Relaxed point defects in BaTiN2 (P4/nmm)

Each is one defect in a periodic cell, named by the atoms that it adds and removes. Nearby atoms may have rearranged, and its site needn't be the most stable one. Unless it was free, the lattice is the bulk crystal's, which may come from another functional.

One interstitial Ti atom (Ba16N32Ti17, charge +4), loosely relaxed in r2SCAN:
65
Lattice="-7.9699 -7.9699 0 7.9699 -7.9699 0 0 -7.9699 8.0403" pbc="T T T"
N 2.988 -11.142 0.111
N -4.983 -10.779 0.111
N 2.986 -6.976 0.12
N 0.957 -13.054 0.211
N -7.013 -8.867 0.209
N -2.944 -8.871 0.199
N -2.94 -5.08 0.196
Ti -1.149 -12.941 0.576
Ti 2.985 -9.083 0.627
Ti -0.85 -8.984 0.578
Ti 6.82 -8.978 0.574
Ti -0.851 -4.965 0.578
Ti 2.986 -4.866 0.627
Ti 2.982 -13.152 0.758
Ti -4.984 -8.768 0.759
N -1.229 -16.984 2.384
N -1.234 -12.904 2.385
N -4.984 -12.833 2.432
N 2.981 -9.086 2.433
N -0.768 -9.026 2.389
N -0.772 -4.925 2.39
Ba 0.472 -14.94 2.524
Ba -2.466 -6.977 2.51
Ba -3.13 -14.946 2.673
N 2.994 -13.421 2.722
Ba 0.988 -11.05 2.695
Ba 4.981 -11.042 2.69
Ba -6.981 -10.879 2.695
Ba -2.995 -10.87 2.692
N -4.981 -8.498 2.726
Ba 1.135 -6.969 2.665
Ti 2.995 -14.945 4.019
Ba -0.913 -16.951 5.345
N 1.459 -14.948 5.309
N 4.52 -14.941 5.31
Ba -0.902 -12.941 5.342
Ba 6.896 -12.949 5.344
Ba -1.082 -8.968 5.346
Ba -4.984 -13.095 5.366
Ba 2.993 -8.821 5.367
Ba 2.992 -17.452 5.52
Ba 2.982 -12.439 5.519
N -2.864 -14.942 5.6
N -2.941 -11.192 5.649
N 5.026 -10.733 5.65
N 0.87 -6.977 5.602
N 0.948 -19.158 5.653
N 0.947 -10.725 5.65
Ti 1.194 -14.942 7.274
Ti 4.78 -14.944 7.277
Ti -7.084 -14.946 7.408
Ti -2.87 -14.945 7.406
Ti 0.984 -19.08 7.463
Ti -2.973 -18.782 7.46
Ti -2.972 -11.108 7.46
Ti 0.984 -10.809 7.46
N 1.092 -16.984 7.835
N 4.883 -16.979 7.833
N 1.093 -12.908 7.833
N 4.882 -12.91 7.831
N -4.979 -14.946 7.907
N -0.811 -14.946 7.939
N 6.794 -14.944 7.923
N -0.997 -18.931 8.036
N -0.995 -10.959 8.036

N in place of one Ba atom (Ba15N33Ti16, charge -1), loosely relaxed in r2SCAN:
64
Lattice="-7.9699 -7.9699 0 7.9699 -7.9699 0 0 -7.9699 8.0403" pbc="T T T"
N 0.977 -4.997 0.04
N 2.963 -3.002 0.004
N 2.946 -11.058 0.133
N 0.983 -9.007 0.062
N -1.024 -7.005 0.056
N 2.973 -6.999 0.064
Ti -1.022 -12.971 0.623
Ti 2.883 -13.048 0.617
Ti -1.021 -9.001 0.61
Ti 6.95 -8.99 0.647
Ti -1.021 -4.992 0.637
Ti 2.969 -5 0.648
Ti -5.02 -8.96 0.653
Ti 2.97 -8.999 0.662
N -1.109 -12.853 2.41
N -4.917 -9.019 2.444
N -1.122 -17.072 2.452
N -5.006 -12.979 2.471
N -1.016 -9.024 2.454
N 2.978 -8.98 2.487
N -1.013 -4.987 2.462
N 2.164 -13.16 2.577
N 3.393 -13.094 2.634
Ba -6.987 -10.88 2.647
Ba 0.858 -10.881 2.649
Ba -2.906 -14.945 2.654
Ba -3.049 -11.001 2.673
Ba 5.011 -10.93 2.657
Ba -2.89 -7.14 2.654
Ba 0.997 -6.977 2.695
Ba -0.91 -13.047 5.234
Ba -0.951 -16.901 5.275
Ba 2.9 -16.862 5.254
Ba -4.999 -12.991 5.358
Ba 2.916 -13.035 5.383
Ba 6.933 -12.953 5.377
Ba -1.036 -9.022 5.427
Ba 2.969 -8.977 5.383
N 1.012 -18.912 5.564
N -2.968 -14.96 5.564
N 4.951 -14.985 5.577
N -3.056 -10.997 5.588
N 0.978 -10.986 5.571
N 4.935 -10.965 5.561
N 0.929 -7.022 5.591
N 0.971 -14.986 5.71
Ti 0.976 -18.953 7.388
Ti -3.017 -18.938 7.381
Ti -7.039 -14.974 7.427
Ti 4.946 -14.978 7.401
Ti -2.981 -14.947 7.387
Ti -3.022 -11.018 7.405
Ti 0.979 -10.986 7.398
Ti 0.976 -14.975 7.488
N 0.946 -20.939 7.873
N -1.015 -18.936 7.986
N 4.941 -16.978 8.038
N -3.011 -16.945 8.031
N 6.912 -14.984 8.025
N -5.005 -14.934 7.999
N -3.015 -12.99 8.017
N 4.953 -12.966 8.012
N -1.031 -10.986 8.009
N 0.962 -9.014 8.023

N in place of one Ba atom (Ba15N33Ti16, charge -3), loosely relaxed in r2SCAN:
64
Lattice="-7.9699 -7.9699 0 7.9699 -7.9699 0 0 -7.9699 8.0403" pbc="T T T"
N -2.945 -13.004 0.032
N -0.953 -10.983 0.004
N -2.96 -8.991 0.014
N -0.975 -6.996 0.037
N 1.024 -4.99 0.045
N 1.031 -9.001 0.052
N 3.021 -7.001 0.091
Ti 3.011 -12.987 0.627
Ti -4.99 -8.959 0.638
Ti -0.968 -8.994 0.649
Ti 7 -8.985 0.628
Ti -0.978 -4.997 0.64
Ti -0.883 -13.094 0.724
Ti 3.014 -8.997 0.661
Ti 3.022 -4.994 0.663
N -1.043 -17.06 2.415
N 3.115 -12.918 2.42
N -4.967 -8.986 2.434
N -0.467 -13.702 2.502
N -4.99 -12.947 2.482
N -0.962 -8.959 2.473
N 3.011 -9.015 2.488
N -0.98 -4.998 2.465
Ba -6.956 -10.889 2.638
Ba -3.053 -6.99 2.641
Ba -2.892 -14.901 2.686
N -1.305 -12.596 2.713
Ba 0.99 -11.118 2.652
Ba 5 -10.97 2.683
Ba -3.026 -10.88 2.711
Ba 1.035 -7.008 2.7
Ba -0.872 -16.836 5.218
Ba 2.93 -13.049 5.237
Ba 2.944 -16.89 5.288
Ba -0.914 -13.045 5.28
Ba -4.92 -12.964 5.37
Ba 7.002 -12.98 5.415
Ba -0.957 -9.008 5.372
Ba 3.031 -9.009 5.386
N 1.006 -18.92 5.556
N -2.95 -15 5.57
N 4.959 -14.957 5.56
N 1.043 -11.009 5.565
N 5.03 -10.993 5.591
N -2.991 -10.94 5.582
N 1.05 -7.01 5.579
N 1.067 -14.977 5.724
Ti -2.928 -18.966 7.417
Ti 1.007 -18.937 7.39
Ti -6.932 -14.982 7.421
Ti -2.945 -14.981 7.395
Ti 5 -14.957 7.394
Ti -2.968 -10.97 7.394
Ti 1.039 -10.997 7.391
Ti 1.035 -14.965 7.5
N 6.991 -14.976 7.898
N 1.013 -20.931 7.968
N -4.949 -18.951 8.037
N 3.009 -18.958 8.019
N 4.999 -16.957 8.031
N -4.927 -14.965 7.987
N -2.959 -12.978 8.011
N -0.967 -10.98 8.016
N 1.023 -9.012 7.977

N in place of one Ba atom (Ba15N33Ti16, charge -5), loosely relaxed in r2SCAN:
64
Lattice="-7.9699 -7.9699 0 7.9699 -7.9699 0 0 -7.9699 8.0403" pbc="T T T"
N -4.943 -10.996 0.014
N 3.027 -10.919 0.013
N -4.898 -6.973 0.011
N -1.003 -6.973 0.043
N -2.94 -13.018 0.095
N 1.013 -8.963 0.084
N 5.031 -8.898 0.095
N 2.972 -6.973 0.105
N 1.013 -4.983 0.084
Ti 2.997 -12.942 0.647
Ti -4.974 -8.974 0.648
Ti -0.988 -8.972 0.641
Ti -0.988 -4.975 0.64
Ti 3.025 -8.939 0.682
Ti 3.025 -5.008 0.683
Ti -0.847 -13.219 0.814
Ti 7.123 -8.697 0.817
N -0.076 -14.943 1.309
N 3.057 -12.865 2.444
N -4.912 -9.051 2.444
N -4.952 -12.966 2.52
N -0.996 -8.953 2.467
N 3.02 -8.951 2.52
N -0.994 -4.994 2.467
N -1.074 -17.156 2.602
N -1.073 -12.73 2.6
Ba 0.987 -11.007 2.647
Ba -6.984 -10.908 2.648
Ba -3.086 -6.971 2.639
Ba -2.875 -14.941 2.701
Ba -2.968 -10.963 2.666
Ba 5.003 -10.957 2.667
Ba 1.029 -6.974 2.716
Ba 2.89 -16.881 5.238
Ba 2.893 -13.006 5.238
Ba -0.946 -16.903 5.326
Ba -0.949 -12.985 5.327
N 4.719 -14.945 5.417
Ba -4.986 -12.957 5.445
Ba 7.002 -13 5.412
Ba 2.98 -8.96 5.445
Ba -0.964 -8.916 5.413
N 1.135 -6.972 5.549
N 0.988 -18.909 5.572
N -2.965 -14.945 5.577
N 0.988 -10.979 5.572
N 4.994 -11.011 5.598
N -2.974 -10.903 5.598
N 1.001 -14.943 5.722
N 6.881 -14.942 7.216
Ti 4.993 -14.943 7.28
Ti -2.938 -18.986 7.421
Ti 0.985 -18.911 7.408
Ti -2.973 -14.943 7.412
Ti 0.985 -10.975 7.408
Ti -2.937 -10.901 7.421
Ti 1.008 -14.943 7.51
Ti -6.99 -14.943 7.566
N 1.056 -20.852 7.973
N -0.963 -18.9 8.01
N -2.974 -16.957 8.014
N -2.974 -12.929 8.013
N -0.962 -10.987 8.01
N 1.056 -9.034 7.974

N in place of one Ba atom (Ba15N33Ti16, charge -2, atomic moments summing to 0.6 μB), loosely relaxed in r2SCAN:
64
Lattice="-7.9699 -7.9699 0 7.9699 -7.9699 0 0 -7.9699 8.0403" pbc="T T T"
N -0.979 -6.993 0.036
N -2.918 -12.994 0.066
N 1.031 -8.998 0.07
N 3.028 -6.992 0.091
N 1.026 -4.99 0.058
Ti 2.994 -12.98 0.638
Ti -4.984 -8.963 0.645
Ti -0.978 -8.988 0.643
Ti 3.02 -8.99 0.643
Ti 6.994 -8.986 0.623
Ti -0.978 -4.997 0.644
Ti -0.907 -13.059 0.674
Ti 3.023 -4.994 0.661
N -1.065 -17.052 2.412
N 3.081 -12.895 2.431
N -4.935 -9.013 2.444
N -0.487 -13.803 2.516
N -4.967 -12.958 2.485
N -0.97 -8.966 2.468
N 3.028 -8.995 2.477
N -0.976 -5.003 2.468
N -1.124 -12.621 2.639
Ba 1.07 -11.004 2.648
Ba -6.965 -10.878 2.638
Ba -3.07 -6.99 2.64
Ba -2.95 -14.985 2.661
Ba 5.015 -10.988 2.683
Ba -3.027 -10.89 2.666
Ba 1.012 -6.979 2.689
Ba -0.884 -16.839 5.221
Ba 2.918 -13.049 5.246
Ba 2.954 -16.891 5.282
Ba -0.885 -13.062 5.32
Ba -4.953 -12.957 5.391
Ba 7.009 -12.974 5.385
Ba -0.98 -9.003 5.383
Ba 3.043 -9.009 5.412
N 1.001 -18.912 5.567
N -2.961 -14.97 5.569
N 4.961 -14.941 5.561
N -2.982 -10.974 5.57
N 1.034 -10.995 5.569
N 5.024 -11.005 5.587
N 1.047 -7.015 5.591
N 1.063 -14.985 5.731
Ti -2.933 -18.959 7.408
Ti 1.003 -18.933 7.396
Ti -6.943 -14.986 7.432
Ti -2.955 -14.969 7.399
Ti 5.006 -14.962 7.39
Ti -2.969 -10.981 7.387
Ti 1.034 -10.994 7.398
Ti 1.034 -14.965 7.503
N 6.983 -14.98 7.892
N 0.995 -20.927 7.993
N -4.945 -18.952 8.037
N -0.959 -18.954 8.037
N 3.004 -18.956 8.023
N -2.966 -16.961 8.039
N 4.997 -16.956 8.007
N -4.934 -14.964 8.001
N -2.968 -12.976 8.028
N -0.973 -10.982 8.017
N 1.022 -9.017 7.994

N in place of one Ti atom (Ba16N33Ti15, charge +1), loosely relaxed in r2SCAN:
64
Lattice="-7.9699 -7.9699 0 7.9699 -7.9699 0 0 -7.9699 8.0403" pbc="T T T"
N -0.94 -10.925 0.042
N -2.958 -8.902 0.048
N -1.018 -2.965 0
N -0.977 -14.931 0.056
N -6.967 -8.934 0.071
N 3.192 -6.924 0.217
N 1.04 -4.77 0.211
Ti 2.978 -12.954 0.608
Ti -0.978 -12.937 0.649
Ti 3.076 -8.874 0.622
Ti -0.917 -4.888 0.623
Ti -1.081 -9.045 0.678
Ti 6.966 -8.962 0.659
Ti -4.977 -8.939 0.652
Ti 3.001 -4.957 0.691
N 2.942 -12.989 2.427
N 3.012 -8.969 2.433
Ba 1.009 -6.955 2.357
N -0.995 -4.964 2.434
N -1.012 -16.942 2.481
N -4.931 -12.891 2.513
N -0.945 -12.938 2.474
N -1.005 -8.97 2.484
N -4.973 -8.914 2.477
Ba 0.957 -14.975 2.661
Ba -2.992 -14.915 2.681
Ba -6.965 -10.954 2.683
Ba -2.994 -10.961 2.724
Ba 1.024 -10.969 2.724
Ba 4.941 -10.999 2.654
Ba -3.016 -6.94 2.719
Ba -1.134 -17.071 5.286
Ba -5.025 -12.991 5.323
Ba 6.964 -13.008 5.322
Ba -0.982 -8.953 5.35
Ba 2.914 -8.963 5.316
Ba 3.009 -16.946 5.427
Ba -1.013 -12.92 5.425
N 0.97 -18.931 5.563
N -2.999 -14.969 5.565
N 4.942 -14.929 5.609
Ba 2.912 -13.023 5.552
N -3.002 -10.967 5.591
N 0.993 -10.993 5.611
N 4.922 -11.008 5.585
N 0.968 -6.998 5.583
N 0.802 -15.139 6.045
N 0.391 -15.549 7.171
Ti 0.995 -18.956 7.364
Ti -3.008 -18.945 7.417
Ti -6.983 -14.946 7.39
Ti -3.023 -14.941 7.366
Ti -3.002 -10.967 7.407
Ti 5.012 -14.913 7.452
Ti 1.018 -10.917 7.454
N 0.894 -16.673 7.855
N -0.729 -15.043 7.855
N -2.927 -20.858 8.031
N 1.005 -20.909 7.985
N -4.926 -18.857 8.023
N 2.946 -18.888 8.026
N 4.996 -16.949 8.036
N -4.972 -14.928 7.975
N -2.948 -12.987 8.03

N in place of one Ti atom (Ba16N33Ti15, charge -1), loosely relaxed in r2SCAN:
64
Lattice="-7.9699 -7.9699 0 7.9699 -7.9699 0 0 -7.9699 8.0403" pbc="T T T"
N -0.987 -14.944 0.016
N 0.997 -12.96 0.025
N -6.973 -8.958 0.02
N -4.991 -6.974 0.028
N 0.998 -9.13 0.198
N -1.157 -6.975 0.202
N 3.159 -6.975 0.205
N 0.998 -4.823 0.193
Ti -1.008 -12.945 0.63
Ti 2.995 -12.942 0.633
Ti -4.975 -8.978 0.633
Ti 6.963 -8.974 0.629
Ti -0.993 -8.96 0.664
Ti 2.981 -8.964 0.661
Ti -0.993 -4.991 0.664
Ti 2.981 -4.987 0.659
Ba 0.992 -6.97 2.265
N -0.988 -16.93 2.463
N -0.999 -12.96 2.464
N 2.993 -12.952 2.467
N -4.941 -12.916 2.492
N -4.988 -8.968 2.467
N -1.02 -8.998 2.497
N 3.021 -9.004 2.493
N -1.029 -4.953 2.497
Ba 0.996 -14.939 2.553
Ba -2.986 -10.953 2.641
Ba 4.984 -10.951 2.641
Ba -2.999 -14.952 2.677
Ba -6.974 -10.975 2.673
Ba 0.995 -10.958 2.673
Ba -2.98 -6.983 2.675
Ba -1.091 -17.022 5.419
Ba 3.089 -17.04 5.413
Ba -5.018 -12.986 5.351
Ba 7.016 -12.988 5.356
Ba -1.085 -12.865 5.419
Ba 3.083 -12.846 5.412
Ba -0.966 -8.932 5.356
Ba 2.963 -8.933 5.351
N 0.992 -18.861 5.587
N -2.921 -14.942 5.595
N 1.008 -14.941 5.569
N 4.91 -14.942 5.58
N -2.983 -10.967 5.553
N 0.992 -11.025 5.586
N 4.989 -10.955 5.553
N 1.007 -6.977 5.599
N 1.012 -14.942 6.722
Ti -2.984 -18.927 7.405
Ti 0.999 -18.926 7.438
Ti -6.97 -14.944 7.413
Ti -2.987 -14.945 7.444
Ti 4.974 -14.945 7.433
Ti -2.983 -10.96 7.405
Ti 0.999 -10.966 7.437
N -2.971 -20.899 8.004
N -4.959 -18.914 8.013
N -1.018 -18.946 8.021
N 3.012 -18.946 8.012
N -3.005 -16.959 8.021
N 5 -16.961 8.007
N -3.004 -12.931 8.018
N -1.017 -10.944 8.022

N in place of one Ti atom (Ba16N33Ti15, charge -3, atomic moments summing to 1.2 μB), loosely relaxed in r2SCAN:
64
Lattice="-7.9699 -7.9699 0 7.9699 -7.9699 0 0 -7.9699 8.0403" pbc="T T T"
N 0.997 -12.955 0.004
N -6.973 -8.965 0.001
N -4.986 -6.975 0.002
N 6.975 -6.975 0
N 0.999 -9.158 0.31
N -1.185 -6.974 0.314
N 3.192 -6.974 0.326
N 0.999 -4.789 0.317
Ti -1.025 -12.925 0.623
Ti 3.014 -12.924 0.624
Ti -4.956 -8.996 0.624
Ti 6.944 -8.995 0.623
Ti -0.986 -8.956 0.714
Ti 2.976 -8.955 0.713
Ti -0.986 -4.992 0.715
Ti 2.976 -4.993 0.714
Ba 0.993 -6.974 2.326
N -1.024 -16.962 2.445
Ba 0.994 -14.946 2.383
N -1.024 -12.928 2.445
N 3.018 -12.923 2.447
N -4.953 -8.997 2.446
N -4.931 -12.904 2.552
N -1.033 -9.008 2.551
N 3.036 -9.015 2.551
N -1.036 -4.941 2.552
Ba -2.973 -14.945 2.712
Ba -2.984 -10.96 2.702
Ba 0.995 -10.98 2.706
Ba 4.985 -10.959 2.701
Ba -6.975 -10.941 2.707
Ba -3.011 -6.975 2.705
N 0.996 -14.951 4.866
Ba -4.99 -12.967 5.376
Ba 6.985 -12.96 5.377
Ba -0.984 -8.96 5.377
Ba 2.979 -8.953 5.376
Ba -0.966 -16.909 5.476
Ba 2.967 -16.913 5.462
Ba -0.969 -12.979 5.47
Ba 2.969 -12.975 5.457
N 0.997 -18.883 5.613
N -2.936 -14.946 5.618
N 4.934 -14.946 5.609
N -2.991 -10.96 5.554
N 0.996 -11.011 5.613
N 4.981 -10.957 5.553
N 0.999 -6.974 5.578
N 1.011 -14.93 6.119
Ti -2.985 -18.929 7.394
Ti -6.972 -14.945 7.385
Ti -2.985 -10.96 7.394
Ti 1.002 -18.934 7.466
Ti -2.992 -14.944 7.469
Ti 4.987 -14.944 7.463
Ti 1.002 -10.957 7.466
N -2.972 -20.897 8.007
N -4.956 -18.916 8.014
N -1.02 -18.943 8.022
N 3.013 -18.944 8.016
N -3.002 -16.96 8.02
N 4.998 -16.963 8.01
N -3.002 -12.93 8.017
N -1.02 -10.947 8.019

N in place of one Ti atom (Ba16N33Ti15, charge -5), loosely relaxed in r2SCAN:
64
Lattice="-7.9699 -7.9699 0 7.9699 -7.9699 0 0 -7.9699 8.0403" pbc="T T T"
N 1 -9.169 0.344
N -1.192 -6.978 0.349
N 3.205 -6.979 0.376
N 1.001 -4.779 0.367
Ti -1.036 -12.917 0.616
Ti 3.02 -12.918 0.613
Ti -4.951 -9.004 0.613
Ti 6.936 -9.004 0.616
Ti -0.985 -8.959 0.728
Ti 2.977 -8.955 0.728
Ti -0.985 -4.994 0.727
Ti 2.975 -4.998 0.726
Ba 0.991 -14.946 2.347
Ba 0.998 -6.978 2.328
N -1.032 -16.972 2.427
N -1.04 -12.919 2.426
N 3.031 -12.91 2.424
N -4.946 -9.011 2.425
N -4.924 -12.9 2.573
N -1.034 -9.014 2.573
N 3.039 -9.025 2.574
N -1.04 -4.941 2.572
Ba -2.96 -14.948 2.736
Ba -2.991 -10.956 2.742
Ba 0.99 -11.006 2.72
Ba 4.986 -10.96 2.741
Ba -6.98 -10.915 2.727
Ba -3.048 -6.978 2.71
N 1.004 -14.937 4.7
Ba 2.834 -16.773 5.444
Ba 2.85 -13.099 5.428
Ba -4.964 -12.937 5.388
Ba 6.954 -12.931 5.385
Ba -1.013 -8.985 5.387
Ba 3.003 -8.978 5.387
Ba -0.822 -16.766 5.483
Ba -0.836 -13.107 5.468
N 0.993 -18.909 5.621
N 4.957 -14.951 5.618
N -2.965 -14.95 5.623
N -2.992 -10.955 5.562
N 0.993 -10.987 5.621
N 4.983 -10.952 5.562
N 0.997 -6.972 5.551
N 1.021 -14.919 6.039
Ti -2.985 -18.929 7.386
Ti -6.973 -14.945 7.36
Ti -2.987 -10.959 7.386
Ti 1.002 -18.942 7.47
Ti -2.998 -14.945 7.472
Ti 4.995 -14.944 7.467
Ti 1.001 -10.951 7.47
N -2.972 -20.9 8.009
N 0.998 -20.924 8.012
N -4.955 -18.919 8.025
N -1.019 -18.943 8.038
N 3.014 -18.946 8.024
N -2.999 -16.959 8.038
N 4.998 -16.966 8.028
N -4.984 -14.946 8.005
N 6.973 -14.947 8.007
N -2.999 -12.934 8.026
N -1.017 -10.951 8.034
N 0.999 -8.97 8.004

N in place of one Ti atom (Ba16N33Ti15, charge -2, atomic moments summing to 0.6 μB), relaxed in r2SCAN:
64
Lattice="-7.9699 -7.9699 0 7.9699 -7.9699 0 0 -7.9699 8.0403" pbc="T T T"
N -0.988 -14.943 0.014
N 0.996 -12.96 0.018
N -6.972 -8.959 0.018
N -4.989 -6.975 0.016
N 0.997 -9.158 0.283
N -1.17 -6.976 0.268
N 3.173 -6.976 0.272
N 0.998 -4.794 0.283
Ti -1.021 -12.933 0.629
Ti 3.009 -12.932 0.627
Ti -4.962 -8.986 0.633
Ti 6.949 -8.987 0.622
Ti -0.985 -8.957 0.699
Ti 2.972 -8.959 0.688
Ti -0.985 -4.994 0.691
Ti 2.972 -4.991 0.694
Ba 0.989 -6.975 2.298
N -1.012 -16.946 2.448
Ba 0.995 -14.946 2.436
N -4.937 -12.91 2.53
N -1.005 -12.948 2.463
N 3.006 -12.937 2.453
N -4.971 -8.973 2.466
N -1.033 -9.005 2.534
N 3.036 -9.012 2.524
N -1.036 -4.942 2.527
Ba -2.986 -14.953 2.7
Ba -6.983 -10.954 2.698
Ba -2.984 -10.96 2.655
Ba 0.998 -10.965 2.696
Ba 4.986 -10.959 2.689
Ba -2.992 -6.971 2.697
N 1.003 -14.95 5.083
Ba 3.06 -17.019 5.433
Ba -5.003 -12.982 5.363
Ba 6.988 -12.965 5.369
Ba -1.064 -12.878 5.434
Ba -0.971 -8.943 5.366
Ba 2.98 -8.95 5.367
Ba -1.008 -16.956 5.483
Ba 3.008 -12.921 5.467
N 0.998 -18.878 5.609
N -2.923 -14.942 5.611
N 4.918 -14.948 5.603
N -2.987 -10.964 5.553
N 0.993 -11.014 5.611
N 4.984 -10.956 5.557
N 1.003 -6.975 5.587
N 1.016 -14.932 6.275
Ti -2.985 -18.928 7.401
Ti -6.97 -14.943 7.396
Ti -2.985 -10.961 7.404
Ti 1.002 -18.933 7.461
Ti -2.984 -14.943 7.462
Ti 4.977 -14.945 7.457
Ti 0.999 -10.958 7.463
N -2.973 -20.897 8.013
N -4.955 -18.913 8.025
N -1.02 -18.946 8.027
N 3.014 -18.944 8.01
N -3.003 -16.958 8.025
N 4.995 -16.962 8
N -3 -12.931 8.013
N -1.02 -10.947 8.016

N in place of one Ti atom (Ba16N33Ti15, charge -4, atomic moments summing to 0.6 μB), loosely relaxed in r2SCAN:
64
Lattice="-7.9699 -7.9699 0 7.9699 -7.9699 0 0 -7.9699 8.0403" pbc="T T T"
N -1.02 -10.972 0
N 0.997 -9.155 0.313
N -1.199 -6.975 0.327
N 0.997 -4.795 0.317
N 3.206 -6.976 0.363
Ti -1.028 -12.918 0.625
Ti 3.014 -12.914 0.614
Ti -4.955 -9.007 0.622
Ti 6.942 -9.003 0.616
Ti -0.988 -8.95 0.721
Ti 2.976 -8.948 0.717
Ti -0.988 -5.001 0.718
Ti 2.976 -5.003 0.72
Ba 0.982 -6.97 2.342
N -1.025 -16.978 2.43
Ba 0.992 -14.944 2.363
N -1.028 -12.917 2.443
N 3.025 -12.911 2.428
N -4.958 -9.002 2.441
N -4.933 -12.911 2.563
N -1.031 -9.012 2.562
N 3.03 -9.011 2.559
N -1.041 -4.935 2.559
Ba -2.953 -14.957 2.726
Ba -2.997 -10.958 2.717
Ba 1.01 -10.994 2.715
Ba 4.972 -10.951 2.735
Ba -6.968 -10.937 2.718
Ba -3.023 -6.979 2.712
N 1.013 -14.946 4.768
Ba -4.985 -12.933 5.381
Ba 6.975 -12.946 5.384
Ba -0.997 -8.964 5.382
Ba 3.004 -8.994 5.384
Ba 2.936 -16.853 5.454
Ba -0.892 -16.791 5.488
Ba -0.921 -13.06 5.482
Ba 2.904 -13.06 5.451
N 0.986 -18.877 5.615
N -2.977 -14.943 5.622
N 4.956 -14.945 5.621
N -2.981 -10.961 5.554
N 0.985 -11.01 5.613
N 4.992 -10.96 5.564
N 1.008 -6.977 5.563
N 1.026 -14.933 6.058
Ti -2.984 -18.928 7.393
Ti -6.973 -14.944 7.372
Ti -2.985 -10.96 7.39
Ti 1.001 -18.928 7.466
Ti -3.008 -14.946 7.473
Ti 5.005 -14.943 7.472
Ti 1.003 -10.963 7.465
N -2.971 -20.897 8.021
N 0.993 -20.923 8.03
N -4.959 -18.916 8.021
N 3.01 -18.941 8.008
N -3.006 -16.96 8.032
N 4.995 -16.964 8.01
N -4.989 -14.945 8.025
N 6.975 -14.944 8.022
N -3.004 -12.93 8.015
N -1.02 -10.952 8.023
N 0.996 -8.967 8.027

Ba in place of one N atom (Ba17N31Ti16, charge +3), loosely relaxed in r2SCAN:
64
Lattice="-7.9699 -7.9699 0 7.9699 -7.9699 0 0 -7.9699 8.0403" pbc="T T T"
N -4.962 -10.971 0.025
N 3.009 -10.945 0.025
N -4.84 -6.973 0.033
N -3.019 -13.02 0.115
N 1.077 -13.013 0.089
N -6.891 -8.905 0.089
N 4.953 -8.895 0.116
N -0.973 -6.973 0.197
Ti 3.13 -12.91 0.606
Ti -4.838 -9.007 0.606
Ti 2.894 -8.982 0.608
Ti 2.894 -4.964 0.612
Ti -0.97 -13.022 0.661
Ti -0.981 -9.038 0.676
Ti 7.002 -8.893 0.66
Ti -0.983 -4.907 0.676
Ba 1.542 -14.94 2.354
N -5.11 -12.942 2.425
N 3.164 -12.914 2.426
N -4.807 -9.003 2.427
N 2.864 -8.974 2.423
Ba 4.562 -6.97 2.431
N -0.954 -16.904 2.49
N -0.955 -12.976 2.49
N -0.975 -9.07 2.48
N -0.973 -4.878 2.48
Ba -2.977 -11.024 2.711
Ba 1.034 -11.009 2.714
Ba -6.939 -10.908 2.714
Ba 4.995 -10.896 2.712
Ba -2.84 -6.972 2.69
Ba 0.905 -6.976 2.76
Ba -0.898 -14.936 4.064
Ba 2.974 -16.953 5.375
Ba 7 -13.058 5.384
Ba -4.899 -12.951 5.361
Ba 2.971 -12.936 5.372
Ba 3.072 -8.965 5.36
Ba -0.968 -8.858 5.384
N 1.058 -19.067 5.639
N -2.889 -14.942 5.595
N 4.909 -14.944 5.587
Ba -1.03 -12.415 5.649
N 4.928 -11.139 5.65
N 1.058 -10.821 5.639
N 1.105 -6.973 5.585
Ba -1.036 -17.479 5.652
N -3.039 -10.781 5.651
Ti -6.895 -14.944 7.384
Ti -2.9 -14.944 7.419
Ti 4.959 -14.943 7.396
Ti -3.004 -19.059 7.478
Ti 1.048 -19.045 7.457
Ti -3.004 -10.827 7.479
Ti 1.047 -10.844 7.457
Ti 0.92 -14.944 7.591
N 0.952 -16.97 7.928
N 7.001 -14.942 7.903
N 0.952 -12.919 7.929
N -0.975 -19.038 8.037
N -2.902 -16.999 7.962
N 2.898 -14.942 8.034
N -2.903 -12.887 7.961
N -0.974 -10.848 8.037

Ba in place of one N atom (Ba17N31Ti16, charge +5), loosely relaxed in r2SCAN:
64
Lattice="-7.9699 -7.9699 0 7.9699 -7.9699 0 0 -7.9699 8.0403" pbc="T T T"
N 3.001 -6.972 0.036
N -2.986 -12.957 0.071
N -4.984 -10.969 0.072
N 2.986 -10.945 0.063
N 4.984 -8.957 0.06
N -0.978 -6.973 0.129
Ti 1.122 -6.968 0.251
Ti 3.008 -12.98 0.572
Ti -0.974 -12.941 0.625
Ti -1.018 -9.022 0.608
Ti 6.994 -8.973 0.623
Ti -4.959 -8.935 0.578
Ti -1.017 -4.922 0.607
Ti 3.043 -8.994 0.664
Ti 3.043 -4.949 0.668
N -0.946 -16.938 2.439
Ba 1.033 -14.943 2.38
N 3.004 -13.033 2.386
N -0.94 -12.943 2.442
N -0.985 -9.043 2.421
N -4.959 -8.88 2.391
N -0.982 -4.901 2.42
N -5.003 -12.997 2.474
N 2.974 -8.92 2.47
Ba 1.049 -10.973 2.648
Ba 4.887 -11.046 2.576
Ba -6.92 -10.937 2.646
Ba -3.074 -10.878 2.584
Ba -2.931 -14.94 2.699
Ba -2.943 -6.97 2.673
Ba 0.953 -6.977 3.024
Ba -1.329 -17.584 5.087
Ba -1.309 -12.325 5.11
Ba 3.057 -16.946 5.359
Ba 6.972 -13.018 5.404
Ba -4.982 -12.932 5.379
Ba 3.043 -12.945 5.363
Ba 2.988 -8.98 5.379
Ba -0.997 -8.901 5.4
N 0.989 -6.973 5.529
N 1.026 -18.862 5.559
N -2.41 -14.95 5.575
N 4.979 -14.939 5.639
N 4.779 -11.152 5.613
N 1.033 -11.006 5.562
N -3.176 -10.777 5.606
Ba 0.106 -14.97 5.72
Ti -6.946 -14.943 7.35
Ti -3.039 -18.985 7.446
Ti 0.999 -18.92 7.378
Ti -2.859 -14.945 7.384
Ti 1.002 -10.958 7.379
Ti -3.035 -10.904 7.441
Ti 5.022 -14.942 7.451
N 1.003 -16.869 7.937
N -4.938 -14.942 7.872
N 1.003 -13.013 7.93
N -0.966 -22.912 8.032
N 1.017 -20.927 7.967
N -0.994 -18.948 7.952
N -2.97 -16.956 7.967
N -2.969 -12.93 7.963
N -0.993 -10.936 7.95
N 1.017 -8.956 7.976
